Relaxed structures from a DFT study of NO adsorbed on bare anatase TiO2(101)

They can include metastable forms and reference structures, such as a clean host or a free molecule. Learned potentials proposed many of the starting structures, and made any amorphous part.

A slab (NO97Ti48, net moment 1 μB), relaxed in r2SCAN+rVV10 with the first 36 atoms held:
146
Lattice="11.3252 0 0 0 10.2475 0 0 0 30" pbc="T T F"
O 3.773 1.525 5
O 7.548 1.525 5
O 11.323 1.525 5
O 1.885 6.649 5
O 5.661 6.649 5
O 9.436 6.649 5
O 1.886 3.627 5.66
O 5.661 3.627 5.66
O 9.436 3.627 5.66
O 3.773 8.751 5.66
O 7.548 8.751 5.66
O 11.323 8.751 5.66
Ti 3.774 3.12 5.878
Ti 7.549 3.12 5.878
Ti 11.324 3.12 5.878
Ti 1.886 8.243 5.878
Ti 5.661 8.243 5.878
Ti 9.436 8.243 5.878
Ti 3.773 0.345 6.408
Ti 7.548 0.345 6.408
Ti 11.323 0.345 6.408
O 3.773 5.083 6.402
O 7.548 5.083 6.402
O 11.323 5.083 6.402
Ti 1.885 5.469 6.408
Ti 5.66 5.469 6.408
Ti 9.435 5.469 6.408
O 1.886 10.207 6.402
O 5.661 10.207 6.402
O 9.436 10.207 6.402
O 3.773 2.171 7.378
O 7.549 2.171 7.378
O 11.324 2.171 7.378
O 1.886 7.295 7.378
O 5.661 7.295 7.378
O 9.436 7.295 7.378
O 1.886 5.041 8.45
O 5.661 5.041 8.45
O 9.436 5.041 8.45
O 3.774 10.163 8.452
O 7.548 10.161 8.455
O 11.323 10.163 8.452
Ti 3.773 1.668 9.321
Ti 7.549 1.663 9.321
Ti 11.323 1.668 9.321
Ti 1.886 6.794 9.321
Ti 5.661 6.794 9.321
Ti 9.436 6.794 9.321
O 1.886 2.068 9.37
O 5.661 2.067 9.371
O 9.436 2.067 9.371
O 3.774 7.194 9.37
O 7.548 7.193 9.371
O 11.323 7.194 9.37
O 3.774 3.564 9.94
O 7.548 3.564 9.939
O 11.323 3.564 9.94
O 1.886 8.688 9.946
O 5.661 8.687 9.947
O 9.436 8.687 9.947
Ti 1.886 3.95 9.988
Ti 5.662 3.949 9.988
Ti 9.434 3.949 9.988
Ti 3.774 9.074 9.992
Ti 7.549 9.072 10.002
Ti 11.323 9.074 9.992
O -0.001 0.608 10.845
O 3.773 0.608 10.845
O 7.549 0.606 10.847
O 1.886 5.732 10.842
O 5.663 5.732 10.844
O 9.434 5.732 10.844
O 1.886 3.527 11.956
O 5.662 3.527 11.954
O 9.435 3.527 11.955
O 3.775 8.649 11.962
O 7.548 8.645 11.974
O 11.322 8.649 11.962
Ti 3.773 0.185 12.815
Ti 7.549 0.174 12.815
Ti 11.324 0.185 12.814
Ti 1.886 5.311 12.809
Ti 5.662 5.313 12.808
Ti 9.435 5.313 12.808
O 1.886 0.57 12.861
O 5.661 0.569 12.86
O 9.436 0.569 12.861
O 3.774 5.699 12.857
O 7.549 5.697 12.866
O 11.323 5.699 12.857
O 3.773 2.066 13.43
O 7.548 2.066 13.43
O 11.324 2.066 13.431
O 1.886 7.19 13.438
O 5.661 7.187 13.448
O 9.436 7.187 13.448
Ti 1.886 2.467 13.478
Ti 5.664 2.464 13.474
Ti 9.433 2.464 13.475
Ti 3.773 7.591 13.487
Ti 7.548 7.584 13.52
Ti 11.324 7.591 13.487
O 1.886 4.221 14.346
O 5.658 4.219 14.344
O 9.439 4.22 14.344
O 3.774 9.346 14.354
O 7.548 9.348 14.361
O 11.324 9.346 14.354
O 1.886 1.971 15.427
O 5.661 1.97 15.422
O 9.436 1.971 15.422
O 0.004 7.097 15.433
O 3.768 7.097 15.433
O 7.548 7.095 15.462
Ti 1.886 3.8 16.387
Ti 5.661 3.808 16.371
Ti 9.435 3.808 16.372
O 0 4.195 16.376
O 3.771 4.195 16.376
O 7.548 4.201 16.375
Ti 3.776 8.928 16.398
Ti 7.549 8.919 16.398
Ti 11.322 8.928 16.397
O 1.886 9.316 16.394
O 5.661 9.319 16.395
O 9.437 9.319 16.395
Ti 1.886 1.025 16.928
Ti 5.664 1.03 16.926
Ti 9.433 1.03 16.926
Ti 0.004 6.149 16.932
Ti 3.767 6.149 16.932
Ti 7.549 6.145 17.003
O 3.774 0.524 17.155
O 7.549 0.53 17.152
O 11.323 0.524 17.154
O 1.886 5.64 17.163
O 5.649 5.64 17.163
O 9.448 5.64 17.163
O 1.886 2.628 17.8
O 5.663 2.638 17.793
O 9.435 2.638 17.793
O 3.774 7.75 17.807
O 11.324 7.75 17.807
O 7.55 7.775 17.826
N 7.524 5.175 19.262
O 7.542 4.092 19.614

A slab (NO97Ti48, net moment 1 μB), relaxed in r2SCAN+rVV10 with the first 36 atoms held:
146
Lattice="11.3252 0 0 0 10.2475 0 0 0 30" pbc="T T F"
O 3.773 1.525 5
O 7.548 1.525 5
O 11.323 1.525 5
O 1.885 6.649 5
O 5.661 6.649 5
O 9.436 6.649 5
O 1.886 3.627 5.66
O 5.661 3.627 5.66
O 9.436 3.627 5.66
O 3.773 8.751 5.66
O 7.548 8.751 5.66
O 11.323 8.751 5.66
Ti 3.774 3.12 5.878
Ti 7.549 3.12 5.878
Ti 11.324 3.12 5.878
Ti 1.886 8.243 5.878
Ti 5.661 8.243 5.878
Ti 9.436 8.243 5.878
Ti 3.773 0.345 6.408
Ti 7.548 0.345 6.408
Ti 11.323 0.345 6.408
O 3.773 5.083 6.402
O 7.548 5.083 6.402
O 11.323 5.083 6.402
Ti 1.885 5.469 6.408
Ti 5.66 5.469 6.408
Ti 9.435 5.469 6.408
O 1.886 10.207 6.402
O 5.661 10.207 6.402
O 9.436 10.207 6.402
O 3.773 2.171 7.378
O 7.549 2.171 7.378
O 11.324 2.171 7.378
O 1.886 7.295 7.378
O 5.661 7.295 7.378
O 9.436 7.295 7.378
O 7.549 10.164 8.45
O 1.886 5.038 8.454
O 5.66 5.039 8.451
O 9.436 5.039 8.451
O 3.774 10.165 8.451
O 11.324 10.165 8.451
Ti -0.001 1.67 9.321
Ti 3.773 1.67 9.321
Ti 7.549 1.67 9.321
Ti 1.886 6.788 9.322
Ti 5.661 6.792 9.322
Ti 9.436 6.792 9.322
O 1.886 2.069 9.372
O 5.661 2.07 9.37
O 9.436 2.07 9.371
O -0.001 7.191 9.371
O 3.773 7.191 9.371
O 7.549 7.192 9.37
O -0.001 3.564 9.946
O 3.773 3.564 9.946
O 7.549 3.564 9.945
O 1.886 8.688 9.94
O 5.661 8.688 9.941
O 9.436 8.688 9.941
Ti 1.886 3.949 9.999
Ti 5.661 3.951 9.992
Ti 9.436 3.951 9.992
Ti 0 9.073 9.989
Ti 3.773 9.073 9.989
Ti 7.549 9.074 9.988
O 0 0.609 10.844
O 3.772 0.609 10.844
O 7.549 0.608 10.843
O 1.886 5.729 10.847
O 5.662 5.732 10.845
O 9.436 5.732 10.845
O 1.886 3.522 11.972
O 5.659 3.526 11.961
O 9.439 3.526 11.962
O -0.001 8.65 11.956
O 3.773 8.65 11.956
O 7.549 8.65 11.956
Ti 0 0.188 12.809
Ti 3.773 0.188 12.809
Ti 7.549 0.187 12.81
Ti 1.887 5.3 12.817
Ti 5.662 5.309 12.815
Ti 9.437 5.309 12.815
O 1.886 0.573 12.866
O 5.661 0.574 12.859
O 9.437 0.574 12.859
O 0 5.693 12.861
O 3.774 5.693 12.861
O 7.549 5.694 12.86
O -0.001 2.063 13.447
O 3.774 2.064 13.447
O 7.549 2.067 13.434
O 1.886 7.189 13.431
O 5.661 7.189 13.433
O 9.437 7.189 13.433
Ti 1.886 2.463 13.511
Ti 5.662 2.467 13.486
Ti 9.436 2.467 13.486
Ti 0.001 7.588 13.477
Ti 3.772 7.588 13.477
Ti 7.549 7.591 13.48
O 3.775 9.342 14.346
O 7.549 9.344 14.346
O 11.324 9.342 14.346
O 1.887 4.222 14.361
O 5.661 4.222 14.354
O 9.438 4.223 14.354
O 5.67 1.973 15.431
O 9.429 1.974 15.431
O 0.002 7.092 15.426
O 3.771 7.092 15.425
O 7.55 7.093 15.428
O 1.887 1.969 15.458
Ti 1.887 3.795 16.405
Ti 5.661 3.802 16.397
Ti 9.439 3.803 16.397
O 0 4.194 16.396
O 3.774 4.193 16.396
O 7.55 4.192 16.394
Ti 3.776 8.931 16.376
Ti 7.549 8.922 16.389
Ti 11.323 8.931 16.375
O 1.887 9.32 16.384
O 5.665 9.316 16.376
O 9.434 9.316 16.376
Ti 5.667 1.024 16.929
Ti 9.432 1.024 16.929
Ti 7.55 6.147 16.929
Ti 0.002 6.153 16.93
Ti 3.772 6.153 16.929
Ti 1.887 1.018 16.982
O 11.313 0.518 17.149
O 3.785 0.517 17.151
O 7.549 0.514 17.162
O 5.662 5.645 17.154
O 9.438 5.646 17.155
O 1.887 5.65 17.159
O 1.887 2.638 17.825
O 5.662 2.624 17.805
O 9.438 2.624 17.805
O 7.549 7.75 17.802
O 3.782 7.76 17.796
O 11.32 7.761 17.796
O 1.866 0.029 19.307
N 1.878 9.172 19.627

A slab (NO97Ti48, net moment 1 μB), relaxed in r2SCAN+rVV10 with the first 36 atoms held:
146
Lattice="11.3252 0 0 0 10.2475 0 0 0 30" pbc="T T F"
O 3.773 1.525 5
O 7.548 1.525 5
O 11.323 1.525 5
O 1.885 6.649 5
O 5.661 6.649 5
O 9.436 6.649 5
O 1.886 3.627 5.66
O 5.661 3.627 5.66
O 9.436 3.627 5.66
O 3.773 8.751 5.66
O 7.548 8.751 5.66
O 11.323 8.751 5.66
Ti 3.774 3.12 5.878
Ti 7.549 3.12 5.878
Ti 11.324 3.12 5.878
Ti 1.886 8.243 5.878
Ti 5.661 8.243 5.878
Ti 9.436 8.243 5.878
Ti 3.773 0.345 6.408
Ti 7.548 0.345 6.408
Ti 11.323 0.345 6.408
O 3.773 5.083 6.402
O 7.548 5.083 6.402
O 11.323 5.083 6.402
Ti 1.885 5.469 6.408
Ti 5.66 5.469 6.408
Ti 9.435 5.469 6.408
O 1.886 10.207 6.402
O 5.661 10.207 6.402
O 9.436 10.207 6.402
O 3.773 2.171 7.378
O 7.549 2.171 7.378
O 11.324 2.171 7.378
O 1.886 7.295 7.378
O 5.661 7.295 7.378
O 9.436 7.295 7.378
O 1.886 5.038 8.454
O 5.66 5.039 8.451
O 9.436 5.039 8.451
O 3.773 10.165 8.451
O 7.548 10.164 8.45
O 11.323 10.165 8.451
Ti 3.773 1.67 9.321
Ti 7.548 1.67 9.321
Ti 11.324 1.67 9.321
Ti 1.886 6.787 9.321
Ti 5.661 6.792 9.322
Ti 9.436 6.793 9.322
O 1.886 2.069 9.372
O 5.66 2.07 9.37
O 9.436 2.07 9.371
O 3.773 7.192 9.371
O 7.548 7.192 9.37
O 11.324 7.192 9.371
O 3.773 3.564 9.946
O 7.548 3.564 9.945
O 11.323 3.564 9.946
O 1.886 8.688 9.94
O 5.66 8.688 9.941
O 9.436 8.688 9.941
Ti 1.886 3.949 10.001
Ti 5.66 3.951 9.991
Ti 9.436 3.951 9.991
Ti 0 9.073 9.988
Ti 3.772 9.073 9.988
Ti 7.548 9.074 9.988
O 0 0.609 10.845
O 3.771 0.609 10.845
O 7.548 0.608 10.843
O 1.885 5.73 10.846
O 5.661 5.731 10.845
O 9.435 5.731 10.845
O 1.885 3.522 11.972
O 5.659 3.526 11.962
O 9.437 3.526 11.962
O 7.548 8.65 11.957
O 3.772 8.65 11.956
O 11.324 8.65 11.956
Ti 3.771 0.188 12.81
Ti 7.547 0.186 12.81
Ti 11.324 0.188 12.81
Ti 1.885 5.3 12.816
Ti 5.66 5.309 12.815
Ti 9.435 5.309 12.815
O 1.885 0.571 12.868
O 5.66 0.574 12.858
O 9.435 0.574 12.858
O 3.773 5.694 12.86
O 7.548 5.694 12.861
O 11.323 5.694 12.86
O 3.772 2.063 13.445
O 7.547 2.066 13.436
O 11.323 2.064 13.445
O 1.885 7.19 13.433
O 5.66 7.189 13.433
O 9.435 7.189 13.433
Ti 1.885 2.463 13.514
Ti 5.66 2.467 13.485
Ti 9.435 2.467 13.485
Ti 0 7.588 13.477
Ti 3.77 7.588 13.477
Ti 7.548 7.59 13.479
O 3.778 9.342 14.346
O 7.547 9.343 14.348
O 11.317 9.342 14.346
O 1.885 4.226 14.358
O 5.659 4.221 14.354
O 9.435 4.221 14.354
O 5.665 1.97 15.431
O 9.429 1.97 15.431
O 3.772 7.092 15.426
O 7.547 7.091 15.429
O 11.322 7.092 15.425
O 1.885 1.976 15.456
Ti 1.884 3.79 16.401
Ti 5.657 3.8 16.397
Ti 9.436 3.8 16.397
O 3.772 4.19 16.396
O 7.546 4.188 16.395
O 11.32 4.19 16.395
Ti 3.771 8.925 16.379
Ti 7.547 8.918 16.389
Ti 11.323 8.925 16.379
O 1.884 9.323 16.365
O 5.661 9.312 16.381
O 9.432 9.312 16.381
Ti 5.665 1.02 16.928
Ti 9.428 1.02 16.928
Ti 0 6.149 16.928
Ti 3.768 6.149 16.928
Ti 7.547 6.144 16.929
Ti 1.884 1.01 16.983
O 3.782 0.513 17.16
O 7.546 0.513 17.16
O 11.311 0.514 17.159
O 1.884 5.648 17.154
O 5.658 5.643 17.156
O 9.435 5.642 17.156
O 1.883 2.643 17.823
O 5.657 2.619 17.806
O 9.436 2.62 17.806
O 7.547 7.746 17.802
O 0.002 7.755 17.797
O 3.765 7.755 17.797
N 1.889 0.107 19.237
O 1.902 0.663 20.23

A slab (NO97Ti48, net moment 1 μB), relaxed in r2SCAN+rVV10 with the first 36 atoms held:
146
Lattice="11.3252 0 0 0 10.2475 0 0 0 30" pbc="T T F"
O 3.773 1.525 5
O 7.548 1.525 5
O 11.323 1.525 5
O 1.885 6.649 5
O 5.661 6.649 5
O 9.436 6.649 5
O 1.886 3.627 5.66
O 5.661 3.627 5.66
O 9.436 3.627 5.66
O 3.773 8.751 5.66
O 7.548 8.751 5.66
O 11.323 8.751 5.66
Ti 3.774 3.12 5.878
Ti 7.549 3.12 5.878
Ti 11.324 3.12 5.878
Ti 1.886 8.243 5.878
Ti 5.661 8.243 5.878
Ti 9.436 8.243 5.878
Ti 3.773 0.345 6.408
Ti 7.548 0.345 6.408
Ti 11.323 0.345 6.408
O 3.773 5.083 6.402
O 7.548 5.083 6.402
O 11.323 5.083 6.402
Ti 1.885 5.469 6.408
Ti 5.66 5.469 6.408
Ti 9.435 5.469 6.408
O 1.886 10.207 6.402
O 5.661 10.207 6.402
O 9.436 10.207 6.402
O 3.773 2.171 7.378
O 7.549 2.171 7.378
O 11.324 2.171 7.378
O 1.886 7.295 7.378
O 5.661 7.295 7.378
O 9.436 7.295 7.378
O 9.436 5.041 8.45
O 1.886 5.041 8.451
O 5.661 5.041 8.451
O 3.773 10.162 8.454
O 7.548 10.163 8.452
O 11.324 10.163 8.451
Ti 3.773 1.664 9.321
Ti 7.548 1.668 9.322
Ti 11.324 1.668 9.322
Ti 1.886 6.793 9.321
Ti 5.66 6.793 9.321
Ti 9.436 6.793 9.321
O 1.886 2.067 9.371
O 5.66 2.068 9.371
O 9.436 2.068 9.37
O 3.773 7.193 9.371
O 7.548 7.193 9.37
O 11.324 7.193 9.37
O 3.773 3.564 9.94
O 7.548 3.564 9.94
O 11.324 3.564 9.94
O 1.886 8.688 9.946
O 5.661 8.688 9.946
O 9.436 8.688 9.945
Ti 1.887 3.949 9.989
Ti 5.66 3.949 9.989
Ti 9.436 3.95 9.988
Ti 3.773 9.073 9.999
Ti 7.548 9.074 9.992
Ti 11.324 9.074 9.992
O 3.774 0.606 10.847
O 7.549 0.608 10.845
O 11.323 0.608 10.845
O 1.887 5.732 10.845
O 5.66 5.732 10.844
O 9.436 5.731 10.843
O 1.886 3.526 11.956
O 5.66 3.526 11.956
O 9.436 3.526 11.956
O 0 8.65 11.961
O 3.773 8.645 11.971
O 7.546 8.65 11.961
Ti 3.773 0.176 12.817
Ti 7.548 0.185 12.814
Ti 11.324 0.185 12.814
Ti 1.887 5.312 12.809
Ti 5.66 5.311 12.809
Ti 9.436 5.31 12.81
O 1.886 0.569 12.86
O 5.66 0.569 12.861
O 9.436 0.57 12.861
O -0.001 5.697 12.859
O 3.773 5.696 12.866
O 7.548 5.697 12.859
O 3.773 2.065 13.431
O 7.548 2.066 13.433
O 11.324 2.066 13.433
O 1.886 7.187 13.447
O 5.661 7.187 13.446
O 9.436 7.19 13.434
Ti 1.888 2.464 13.477
Ti 5.659 2.464 13.477
Ti 9.436 2.467 13.48
Ti 3.774 7.587 13.51
Ti 7.549 7.59 13.486
Ti 11.323 7.59 13.485
O 1.885 4.218 14.346
O 5.662 4.218 14.346
O 9.436 4.22 14.346
O 0 9.346 14.353
O 3.773 9.346 14.36
O 7.548 9.346 14.354
O 1.889 1.968 15.426
O 5.657 1.968 15.425
O 9.436 1.969 15.428
O 7.556 7.096 15.431
O 11.314 7.097 15.431
O 3.775 7.092 15.458
Ti 1.884 3.807 16.375
Ti 5.663 3.806 16.377
Ti 9.436 3.798 16.389
O 3.774 4.196 16.383
O 7.551 4.192 16.375
O 11.32 4.191 16.377
Ti 0 8.926 16.397
Ti 3.774 8.918 16.405
Ti 7.548 8.926 16.396
O 1.887 9.317 16.396
O 5.661 9.316 16.396
O 9.437 9.315 16.393
Ti 1.889 1.029 16.93
Ti 5.659 1.028 16.929
Ti 9.436 1.023 16.929
Ti 7.553 6.147 16.93
Ti 11.318 6.147 16.928
Ti 3.774 6.142 16.981
O 1.874 5.642 17.146
O -0.001 0.522 17.155
O 3.774 0.526 17.159
O 7.548 0.521 17.154
O 5.671 5.64 17.153
O 9.435 5.637 17.162
O 1.882 2.638 17.797
O 5.67 2.635 17.796
O 9.435 2.625 17.802
O 0 7.747 17.804
O 7.548 7.748 17.805
O 3.773 7.761 17.825
O 3.719 5.147 19.305
N 3.75 4.044 19.626

A slab (NO97Ti48, net moment 1 μB), relaxed in r2SCAN+rVV10 with the first 36 atoms held:
146
Lattice="11.3252 0 0 0 10.2475 0 0 0 30" pbc="T T F"
O 3.773 1.525 5
O 7.548 1.525 5
O 11.323 1.525 5
O 1.885 6.649 5
O 5.661 6.649 5
O 9.436 6.649 5
O 1.886 3.627 5.66
O 5.661 3.627 5.66
O 9.436 3.627 5.66
O 3.773 8.751 5.66
O 7.548 8.751 5.66
O 11.323 8.751 5.66
Ti 3.774 3.12 5.878
Ti 7.549 3.12 5.878
Ti 11.324 3.12 5.878
Ti 1.886 8.243 5.878
Ti 5.661 8.243 5.878
Ti 9.436 8.243 5.878
Ti 3.773 0.345 6.408
Ti 7.548 0.345 6.408
Ti 11.323 0.345 6.408
O 3.773 5.083 6.402
O 7.548 5.083 6.402
O 11.323 5.083 6.402
Ti 1.885 5.469 6.408
Ti 5.66 5.469 6.408
Ti 9.435 5.469 6.408
O 1.886 10.207 6.402
O 5.661 10.207 6.402
O 9.436 10.207 6.402
O 3.773 2.171 7.378
O 7.549 2.171 7.378
O 11.324 2.171 7.378
O 1.886 7.295 7.378
O 5.661 7.295 7.378
O 9.436 7.295 7.378
O 1.886 5.033 8.45
O 5.66 5.037 8.454
O 9.436 5.037 8.454
O 3.775 10.165 8.454
O 7.548 10.164 8.451
O 11.321 10.165 8.454
Ti 3.779 1.665 9.318
Ti 7.548 1.664 9.318
Ti 11.317 1.665 9.318
Ti 1.886 6.799 9.298
Ti 5.663 6.787 9.318
Ti 9.434 6.787 9.319
O 1.886 2.064 9.372
O 5.661 2.062 9.381
O 9.436 2.062 9.381
O 0 7.183 9.385
O 3.772 7.183 9.385
O 7.548 7.187 9.381
O 3.773 3.563 9.943
O 7.548 3.563 9.947
O 11.324 3.563 9.943
O 1.886 8.686 9.927
O 5.659 8.689 9.936
O 9.438 8.689 9.936
Ti 1.886 3.927 9.978
Ti 5.663 3.947 9.996
Ti 9.434 3.947 9.996
Ti 3.775 9.067 9.992
Ti 7.548 9.068 9.991
Ti 11.322 9.067 9.992
O 7.548 0.607 10.85
O 1.886 5.72 10.841
O 0.008 0.61 10.856
O 3.763 0.61 10.856
O 5.668 5.724 10.851
O 9.429 5.725 10.851
O 1.886 3.498 11.986
O 5.648 3.515 11.971
O 9.449 3.515 11.972
O 0.008 8.649 11.956
O 3.764 8.649 11.956
O 7.548 8.65 11.953
Ti 1.886 5.349 12.726
Ti 3.785 0.186 12.8
Ti 7.548 0.186 12.799
Ti 11.312 0.186 12.8
Ti 5.664 5.302 12.804
Ti 9.432 5.302 12.804
O 1.886 0.577 12.912
O 5.657 0.568 12.876
O 9.439 0.567 12.876
O 0 5.684 12.866
O 3.771 5.684 12.867
O 7.548 5.665 12.895
O 7.548 2.068 13.432
O 1.886 7.184 13.44
O 5.665 7.19 13.4
O 9.432 7.19 13.4
O 0.005 2.055 13.495
O 3.767 2.055 13.495
Ti 1.886 2.442 13.499
Ti 5.664 2.467 13.501
Ti 9.433 2.467 13.501
Ti 3.783 7.579 13.472
Ti 7.548 7.586 13.475
Ti 11.315 7.579 13.472
O 3.782 9.327 14.35
O 7.548 9.328 14.349
O 11.315 9.327 14.35
O 5.64 4.21 14.377
O 9.458 4.21 14.378
O 1.885 4.257 14.356
O 5.693 1.955 15.448
O 9.404 1.955 15.448
O 3.848 7.075 15.423
O 7.548 7.071 15.427
O 11.249 7.075 15.423
O 1.885 2.065 15.631
Ti 1.886 3.996 16.188
Ti 3.837 8.899 16.342
Ti 11.259 8.898 16.342
Ti 5.668 3.779 16.391
Ti 9.429 3.778 16.392
O 7.549 4.151 16.431
Ti 7.548 8.891 16.369
O 1.885 9.281 16.356
O 5.676 9.286 16.383
O 9.42 9.285 16.383
O 0.01 4.167 16.479
O 3.763 4.168 16.475
Ti 1.885 0.824 16.91
Ti 7.549 6.134 16.937
Ti 3.815 6.163 16.945
Ti 11.282 6.163 16.945
Ti 5.68 1.015 16.95
Ti 9.416 1.015 16.95
O 1.886 5.741 17.004
O 3.787 0.486 17.101
O 11.309 0.486 17.102
O 7.548 0.491 17.166
O 5.674 5.626 17.153
O 9.423 5.626 17.153
O 5.645 2.599 17.82
O 9.45 2.599 17.821
O 7.548 7.732 17.799
O 3.794 7.756 17.795
O 11.302 7.756 17.795
N 1.898 3.156 18.352
O 1.886 1.861 18.59
O 1.913 3.864 19.312

A slab (NO97Ti48, net moment 1 μB), relaxed in r2SCAN+rVV10 with the first 36 atoms held:
146
Lattice="11.3252 0 0 0 10.2475 0 0 0 30" pbc="T T F"
O 3.77 1.52 5
O 7.55 1.52 5
O 11.32 1.52 5
O 1.88 6.65 5
O 5.66 6.65 5
O 9.44 6.65 5
O 1.89 3.63 5.66
O 5.66 3.63 5.66
O 9.44 3.63 5.66
O 3.77 8.75 5.66
O 7.55 8.75 5.66
O 11.32 8.75 5.66
Ti 3.77 3.12 5.88
Ti 7.55 3.12 5.88
Ti 11.32 3.12 5.88
Ti 1.89 8.24 5.88
Ti 5.66 8.24 5.88
Ti 9.44 8.24 5.88
Ti 3.77 0.34 6.41
Ti 7.55 0.34 6.41
Ti 11.32 0.34 6.41
O 3.77 5.08 6.4
O 7.55 5.08 6.4
O 11.32 5.08 6.4
Ti 1.88 5.47 6.41
Ti 5.66 5.47 6.41
Ti 9.44 5.47 6.41
O 1.89 10.21 6.4
O 5.66 10.21 6.4
O 9.44 10.21 6.4
O 3.77 2.17 7.38
O 7.55 2.17 7.38
O 11.32 2.17 7.38
O 1.89 7.3 7.38
O 5.66 7.3 7.38
O 9.44 7.3 7.38
O 1.882 5.043 8.45
O 5.661 5.044 8.45
O 9.437 5.043 8.45
O 0 10.162 8.454
O 3.774 10.161 8.457
O 7.55 10.162 8.453
Ti 3.773 1.664 9.32
Ti 7.548 1.67 9.322
Ti 11.324 1.669 9.322
Ti 1.887 6.795 9.324
Ti 5.661 6.795 9.324
Ti 9.437 6.795 9.323
O 1.886 2.068 9.374
O 5.661 2.069 9.373
O 9.436 2.069 9.374
O 0 7.194 9.371
O 3.774 7.194 9.373
O 7.549 7.195 9.37
O 3.773 3.566 9.938
O 7.548 3.566 9.94
O 11.324 3.566 9.941
O 9.437 8.688 9.949
Ti 1.887 3.95 9.989
Ti 5.659 3.95 9.989
Ti 9.436 3.951 9.989
O 1.887 8.688 9.95
O 5.662 8.688 9.95
Ti 0 9.075 9.993
Ti 3.774 9.074 10.003
Ti 7.549 9.076 9.993
O 3.774 0.608 10.848
O 7.549 0.608 10.846
O 11.323 0.608 10.846
O 1.889 5.733 10.846
O 5.66 5.733 10.845
O 9.436 5.732 10.844
O 1.887 3.527 11.957
O 5.66 3.527 11.956
O 9.436 3.527 11.958
O 3.774 8.647 11.973
O 0 8.65 11.964
O 7.548 8.65 11.964
Ti 3.774 0.177 12.817
Ti 7.548 0.186 12.816
Ti 11.324 0.186 12.816
Ti 1.888 5.312 12.812
Ti 5.66 5.312 12.811
Ti 9.437 5.311 12.812
O 1.886 0.571 12.862
O 5.661 0.571 12.862
O 9.436 0.571 12.863
O -0.001 5.699 12.859
O 3.774 5.696 12.869
O 7.549 5.699 12.859
O 3.774 2.068 13.434
O 7.549 2.067 13.434
O 11.323 2.067 13.434
O 1.887 7.188 13.448
O 5.662 7.188 13.447
O 9.437 7.19 13.438
Ti 1.888 2.466 13.477
Ti 5.659 2.466 13.477
Ti 9.436 2.468 13.48
Ti -0.001 7.591 13.486
Ti 3.774 7.588 13.516
Ti 7.549 7.591 13.486
O 1.881 4.219 14.347
O 5.667 4.219 14.347
O 9.437 4.221 14.349
O 7.549 9.346 14.356
O 11.324 9.346 14.356
O 3.774 9.351 14.359
O 1.886 1.969 15.427
O 5.661 1.969 15.427
O 9.436 1.969 15.43
O 7.555 7.095 15.433
O 11.318 7.095 15.433
O 3.775 7.1 15.458
Ti 1.887 3.801 16.381
Ti 5.662 3.801 16.38
Ti 9.437 3.795 16.391
O 3.774 4.201 16.367
O 7.551 4.189 16.382
O 11.322 4.189 16.382
Ti 0.001 8.925 16.398
Ti 3.774 8.913 16.405
Ti 7.546 8.925 16.398
O 1.885 9.315 16.397
O 5.662 9.315 16.397
O 9.436 9.313 16.397
Ti 1.89 1.026 16.929
Ti 5.657 1.026 16.929
Ti 9.436 1.021 16.93
Ti 7.555 6.145 16.93
Ti 11.318 6.145 16.93
Ti 3.774 6.132 16.984
O -0.001 0.52 17.157
O 3.774 0.525 17.156
O 7.548 0.52 17.157
O 1.876 5.638 17.161
O 5.672 5.638 17.162
O 9.436 5.637 17.162
O 1.892 2.632 17.798
O 5.655 2.632 17.798
O 9.437 2.624 17.803
O 0 7.744 17.808
O 7.547 7.744 17.808
O 3.773 7.768 17.824
N 3.776 5.226 19.238
O 3.781 5.779 20.233
